Relaxed surfaces of YOF (R-3m)

Miller indices refer to the conventional cell with roughly a = 3.7 Å, c = 20.7 Å. A slab's termination, or an adsorbate's site, needn't be the most stable one. Unless it was free, the lattice is the bulk crystal's, which may come from another functional.

A (0001) slab (4 F, 4 O and 4 Y atoms), relaxed in r2SCAN+rVV10:
12
Lattice="3.6865 0 0 -1.8432 3.1926 0 0 0 27.6325" pbc="T T F"
F 0 0 7.648
Y 0 2.128 8.762
O 1.843 1.064 9.37
O 0 2.128 11.032
Y 1.843 1.064 11.64
F 0 0 12.759
F 0 2.128 14.873
Y 1.843 1.064 15.992
O 0 0 16.6
O 1.843 1.064 18.263
Y 0 0 18.87
F 0 2.128 19.984

A (0001) slab (6 F, 6 O and 6 Y atoms), relaxed in r2SCAN+rVV10 with the first 6 atoms held:
18
Lattice="3.6865 0 0 -1.8432 3.1926 0 0 0 34.8507" pbc="T T F"
F 0 2.128 14.868
Y 1.843 1.064 15.987
O 0 0 16.595
O 1.843 1.064 18.256
Y 0 0 18.864
F 0 2.128 19.983
F 0 0 7.648
Y 0 2.128 8.762
O 1.843 1.064 9.37
O 0 2.128 11.032
Y 1.843 1.064 11.64
F 0 0 12.759
F 1.843 1.064 22.091
Y 0 0 23.21
O 0 2.128 23.819
O 0 0 25.481
Y 0 2.128 26.088
F 1.843 1.064 27.202
